Relaxed structures from a DFT study of amorphous Al60Ti40

They can include metastable forms and reference structures, such as a clean host or a free molecule. Learned potentials proposed many of the starting structures, and made any amorphous part.

A host's cell (Al60Ti40), relaxed in r2SCAN with forces of up to 0.16 eV/Å left:
100
Lattice="11.798 0.0492 0.2584 0.0473 12.0087 0.0142 0.26 0.0121 11.5591" pbc="T T T"
Ti 2.189 7.693 0.417
Al 6.164 10.476 0.534
Al 0.659 0.398 0.749
Ti 4.834 3.019 0.837
Al 11.816 5.862 0.873
Ti 2.62 4.754 1.161
Al 6.166 7.752 1.383
Ti 8.543 9.33 1.371
Al 10.984 8.244 1.607
Al 1.15 9.845 1.597
Al 9.748 4.424 1.711
Al 8.521 6.69 1.726
Al 3.914 9.708 1.908
Al 2.536 2.12 2.12
Ti 5.926 5.083 2.083
Ti 7.579 2.526 2.228
Al 7.962 11.9 2.155
Al 10.51 1.937 2.286
Ti 5.03 0.479 2.418
Ti 10.6 11.167 2.423
Al 3.816 6.838 2.565
Ti 0.511 3.999 2.761
Ti 1.069 6.835 2.893
Al 2.366 11.677 2.925
Al 6.379 9.996 3.164
Ti 3.22 4.229 3.684
Al 8.011 4.898 3.727
Ti 10.221 6.525 3.738
Al 5.483 2.87 3.883
Ti 2.383 8.922 3.903
Ti 7.47 7.585 3.998
Al 11.36 9.208 4.13
Al 8.803 10.107 4.084
Ti 0.25 1.233 4.163
Al 9.324 0.874 4.36
Ti 10.259 3.521 4.593
Al 4.3 10.775 4.601
Ti 6.55 0.473 4.702
Al 5.544 5.584 4.687
Al 4.934 8.175 4.692
Ti 3.309 1.367 4.89
Al 2.67 6.626 5.115
Al 0.196 5.574 5.184
Al 7.735 2.888 5.447
Al 1.391 10.899 5.394
Al 1.382 3.249 5.588
Ti 6.776 9.749 5.841
Al 9.417 8.228 6.021
Ti 0.604 8.246 6.108
Ti 9.101 5.465 6.152
Ti 10.362 10.938 6.207
Al 3.974 3.759 6.279
Ti 6.891 7.187 6.617
Ti 3.25 8.934 6.679
Ti 9.708 1.729 6.854
Al 5.067 11.674 6.865
Al 0.578 0.955 6.968
Al 6.407 4.604 7.089
Al 4.361 6.332 7.078
Al 7.836 11.894 7.065
Al 11.201 3.963 7.385
Ti 6.085 2.058 7.475
Ti 1.813 5.52 7.521
Al 3.174 1.678 7.755
Al 11.088 6.553 7.84
Al 8.071 9.458 8.066
Al 1.082 10.283 8.052
Al 5.436 8.853 8.188
Ti 8.665 3.906 8.447
Al 10.592 9.122 8.489
Al 8.652 6.66 8.74
Al 10.562 11.764 8.85
Al 1.342 3.261 8.895
Al 3.579 11.26 8.942
Ti 4.106 4.215 9.035
Al 6.054 6.256 9.101
Al 3.258 7.348 9.23
Al 8.156 1.286 9.253
Al 10.732 2.299 9.428
Ti 6.239 11.174 9.41
Ti 0.586 7.687 9.599
Ti 1.211 0.594 9.678
Al 4.877 1.526 9.843
Al 6.537 3.528 10.027
Ti 10.82 5.071 10.037
Al 1.921 5.381 10.28
Ti 7.175 8.366 10.376
Al 2.094 9.944 10.518
Al 8.684 10.575 10.459
Al 4.624 9.081 10.797
Al 9.869 7.697 10.888
Al 2.795 2.465 11.044
Al 8.963 3.156 11.192
Ti 7.745 5.645 11.15
Ti 11.317 10.181 11.195
Ti 4.87 6.101 11.407
Ti 10.052 0.603 11.55
Al 6.857 1.06 11.629
Ti 3.882 11.805 11.645
Ti 11.997 3.125 11.713

A host's cell (Al60Ti40), relaxed in r2SCAN with forces of up to 0.16 eV/Å left:
100
Lattice="11.587 -0.367 0.2072 -0.3621 11.9032 0.1306 0.1984 0.125 11.9703" pbc="T T T"
Al 7.781 6.455 0.217
Al 4.589 0.38 0.295
Al 6.37 2.417 0.542
Ti 8.913 8.835 0.569
Al 6.648 10.798 0.595
Al 11.271 1.499 0.857
Ti 1.715 8.402 0.997
Ti 10.464 6.303 1.126
Ti 3.873 3.62 1.167
Al 6.097 8.314 1.333
Al 1.962 5.647 1.438
Ti 8.639 1.64 1.526
Al 9.95 11.153 1.657
Ti 7.772 4.377 1.937
Al 5.471 5.702 2.031
Al 1.482 2.913 2.112
Ti 1.363 0.018 2.211
Al 10.538 3.745 2.205
Al 6.378 0.362 2.44
Ti 4.063 10.26 2.429
Al 10.718 8.644 2.492
Ti 3.573 7.479 2.647
Al 3.848 1.327 2.9
Ti 8.26 7.228 2.87
Ti 7.804 10.091 2.965
Ti 5.934 2.903 3.336
Ti 0.474 6.796 3.4
Ti 10.829 1.252 3.517
Al 1.391 9.428 3.524
Ti 3.284 4.167 3.836
Al 8.605 2.98 4.029
Al 5.978 8.393 3.99
Al 8.335 0.421 4.23
Al 0.378 4.086 4.284
Al 6.805 5.197 4.272
Al 10.319 10.584 4.311
Al 9.666 5.434 4.387
Al 1.684 1.699 4.521
Al 2.81 11.365 4.66
Al 2.67 6.569 4.936
Ti 5.453 11.255 4.907
Al 3.755 8.952 5
Ti 10.281 7.989 5.271
Al 7.941 9.696 5.586
Al 7.79 7.024 5.67
Al 6.761 1.876 5.787
Al 5.157 3.939 5.902
Al 1.196 8.581 5.995
Ti 0.563 11.312 5.99
Al 10.303 0.674 6.094
Ti 3.824 1.549 6.183
Ti 0.403 5.89 6.216
Al 9.92 3.513 6.276
Ti 5.142 6.623 6.288
Al 2.835 4.614 6.631
Ti 0.702 2.875 6.805
Al 5.687 9.261 6.812
Ti 7.488 4.417 7.213
Al 10.098 9.765 7.234
Ti 3.139 10.263 7.348
Al 5.758 0.048 7.408
Al 9.623 6.205 7.463
Al 2.763 7.103 7.754
Al 1.851 0.759 7.895
Ti 8.518 1.78 8.029
Ti 7.896 8.189 7.968
Al 5.785 2.445 8.193
Ti 0.173 7.905 8.3
Al 7.854 10.856 8.406
Ti 10.727 0.193 8.621
Al 3.055 2.897 8.613
Ti 4.912 4.984 8.621
Ti 1.214 5.042 8.796
Al 0.719 10.486 8.824
Ti 10.159 3.913 8.927
Al 5.154 7.645 9.079
Al 5.31 10.191 9.284
Ti 3.862 0.181 9.545
Al 0.554 2.516 9.531
Al 7.397 6.079 9.493
Al 9.746 9.233 9.761
Ti 7.511 3.416 9.998
Al 2.649 9.034 9.975
Ti 6.85 0.602 10.149
Ti 10.019 6.528 10.333
Al 9.644 1.801 10.639
Al 4.846 2.617 10.602
Ti 7.16 8.833 10.631
Al 3.098 4.702 10.739
Al 1.257 6.863 10.797
Ti -0.057 11.927 10.973
Al 8.852 11.231 11.053
Al 0.016 9.069 11.183
Al 5.849 5.009 11.421
Al 2.408 1.907 11.54
Ti 0.549 4.408 11.5
Al 9.46 4.263 11.733
Ti 4.559 9.785 11.71
Ti 4.142 7.057 11.848
Al 2.244 11.014 11.951

A host's cell (Al60Ti40), relaxed in r2SCAN with forces of up to 0.13 eV/Å left:
100
Lattice="11.6232 -0.1235 -0.0009 -0.1249 11.9478 0.0285 -0.0029 0.0276 11.9015" pbc="T T T"
Al 3.72 2.163 0.139
Al 4.892 6.332 0.062
Ti 9.961 6.264 0.103
Al 8.451 1.663 0.669
Al 0.829 5.159 0.821
Al 1.171 2.404 1.135
Al 7.657 4.544 1.051
Ti 2.101 9.72 1.312
Ti 3.347 4.409 1.377
Al 4.847 8.968 1.443
Al 4.065 11.899 1.42
Ti 5.932 2.366 1.647
Ti 7.86 9.012 1.607
Al 0.486 11.756 1.628
Al 2.882 7.158 1.703
Al 9.536 11.242 1.736
Al 10.824 8.753 1.794
Al 6.722 11.613 1.926
Al 10.236 4.558 2.435
Ti 10.523 1.725 2.603
Ti 5.796 6.423 2.594
Al 8.835 6.7 2.651
Al 3.297 2.067 2.866
Ti 0.47 6.7 3.043
Ti 0.991 3.819 3.387
Al 5.033 3.743 3.647
Al 3.642 10.53 3.596
Al 7.879 1.577 3.675
Al 6.077 9.586 3.701
Ti 7.603 4.531 3.833
Al 3.094 5.524 3.871
Al 1.61 8.911 3.884
Ti 11.41 10.65 4.005
Al 1.035 1.32 4.142
Ti 5.392 0.83 4.241
Ti 8.366 10.72 4.183
Ti 4.051 7.923 4.259
Al 10.097 8.361 4.361
Al 9.615 3.167 4.832
Ti 7.46 7.633 4.813
Ti 10.228 5.711 4.882
Al 10.094 0.657 4.997
Al 5.501 5.635 5.266
Al 3.016 0.155 5.484
Ti 2.946 3.106 5.491
Al 1.14 5.19 5.558
Ti 6.437 3.08 5.932
Ti 0.564 7.669 6.084
Ti 5.081 10.56 6.097
Ti 0.136 2.926 6.346
Al 2.856 9.208 6.339
Ti 7.51 0.607 6.441
Al 7.935 5.549 6.373
Ti 10.037 10.218 6.401
Al 0.672 0.089 6.461
Al 3.226 6.344 6.605
Al 5.409 7.837 6.62
Al 7.512 9.803 6.603
Al 9.518 7.551 6.904
Al 4.767 1.245 6.95
Al 10.911 5.26 7.431
Al 10.054 0.887 7.468
Ti 8.823 3.255 7.46
Al 0.677 9.716 7.668
Al 4.378 3.96 7.771
Al 2.021 1.901 7.984
Ti 1.808 4.613 8.206
Ti 2.942 11.328 8.313
Al 6.752 4.829 8.524
Ti 7.262 7.893 8.491
Al 6.596 2.201 8.677
Al 4.557 9.158 8.678
Al 2.047 7.499 8.78
Al 6.384 11.161 8.864
Al 9.127 10.157 8.997
Al 10.905 2.744 9.19
Al 9.154 5.77 9.204
Ti 4.76 6.563 9.231
Ti 0.046 11.871 9.168
Ti 10.901 7.903 9.268
Al 4.022 1.595 9.574
Ti 8.74 0.872 9.678
Al 0.065 5.473 10.128
Al 1.419 9.806 10.139
Ti 8.16 3.462 10.484
Ti 1.659 3.09 10.554
Ti 5.145 3.934 10.629
Al 2.767 5.557 10.717
Al 7.135 6.139 10.8
Al 4.268 10.858 10.829
Al 8.707 8.36 10.859
Ti 6.085 8.759 10.941
Ti 3.365 8.386 11.053
Ti 1.994 0.224 11.191
Ti 6.208 0.983 11.186
Ti 10.748 10.13 11.369
Ti 10.877 0.957 11.531
Al 8.008 10.908 11.459
Al 0.729 7.779 11.785
Al 10.474 3.53 11.891

A host's cell (Al60Ti40), relaxed in r2SCAN with forces of up to 0.15 eV/Å left:
100
Lattice="11.9909 -0.2437 -0.1009 -0.2432 12.0765 0.072 -0.0909 0.0735 11.3782" pbc="T T T"
Ti 6.549 4.733 0.038
Ti 5.168 1.448 0.121
Al 0.576 5.935 0.166
Ti 10.712 9.805 0.59
Al 0.834 3.15 0.846
Al 7.86 9.547 0.83
Ti 2.791 7.433 0.892
Al 1.343 9.675 1.172
Al 5.373 10.813 1.226
Al 3.113 0.071 1.307
Ti 5.63 7.892 1.276
Al 8.249 6.495 1.501
Ti 0.298 0.456 1.604
Ti 11.291 7.262 1.764
Al 7.529 0.688 1.857
Ti 10.13 1.897 1.942
Al 4.53 5.452 1.86
Al 8.316 3.81 2.03
Al 10.885 4.57 1.957
Ti 3.115 2.749 2.235
Al 5.817 3.012 2.157
Al 9.487 11.286 2.521
Ti 1.876 5.334 2.57
Al 9.339 8.575 3.037
Al 3.777 9.823 3
Al -0.208 10.147 3.224
Ti 5.184 0.416 3.298
Al 0.38 2.963 3.307
Al 1.555 7.972 3.257
Ti 6.694 5.284 3.592
Ti 7.011 10.421 3.582
Al 2.09 0.715 3.712
Al 6.82 7.853 3.669
Ti 4.152 7.318 3.808
Al 9.347 6.022 3.936
Al 11.299 0.565 4.182
Al 4.143 4.655 4.329
Al 11.838 5.241 4.344
Ti 9.768 3.228 4.442
Ti 8.586 0.526 4.496
Al 6.933 2.699 4.528
Ti 11.422 7.943 4.912
Al 9.761 10.19 4.995
Ti 4.025 2.069 5.106
Ti 1.925 3.663 5.277
Al 2.134 6.443 5.402
Al 2.506 9.082 5.502
Ti 5.289 9.483 5.571
Al 3.372 11.565 5.592
Al 5.701 6.653 5.885
Ti 8.351 7.824 5.859
Al 0.209 10.623 5.881
Ti 6.117 0.434 6.018
Al 11.623 2.538 6.321
Ti 7.85 4.889 6.267
Al 1.491 0.969 6.372
Al 10.321 6.027 6.448
Al 7.845 10.49 6.538
Al 8.422 2.201 6.694
Ti 10.496 0.119 6.769
Al 5.718 3.18 6.924
Ti 3.646 5 7.114
Al 0.741 5.123 7.244
Ti 10.335 8.831 7.427
Ti 3.737 7.721 7.537
Al 0.88 8.152 7.486
Al 3.909 10.299 7.834
Ti 3.951 1.08 7.866
Al 6.518 8.391 7.916
Al 2.169 3.014 8.01
Ti 10.21 3.783 8.205
Al 5.94 5.725 8.349
Ti 1.348 10.936 8.253
Al 6.194 11.11 8.356
Ti 8.632 6.43 8.457
Al 9.109 0.929 8.941
Ti 0.122 1.427 8.893
Al 6.403 1.572 8.899
Al 7.691 3.911 8.898
Al 11.225 6.171 9.003
Al 10.76 10.79 9.17
Al 2.014 6.477 9.413
Al 4.627 3.435 9.458
Ti 8.364 9.764 9.459
Al 0.561 4.035 9.765
Al 2.787 9.127 10.014
Ti 0.211 8.723 10.184
Al 3.663 11.571 10.162
Al 4.501 6.798 10.32
Ti 5.433 9.452 10.297
Ti 2.441 1.815 10.475
Al 7.139 7.344 10.502
Al 10.548 2.421 10.687
Al 9.731 7.653 10.736
Al 6.929 11.836 10.735
Al 0.759 11.513 10.756
Ti 9.39 4.914 10.898
Ti 7.901 2.367 11.074
Ti 9.767 -0.02 11.288
Ti 2.885 4.586 11.312
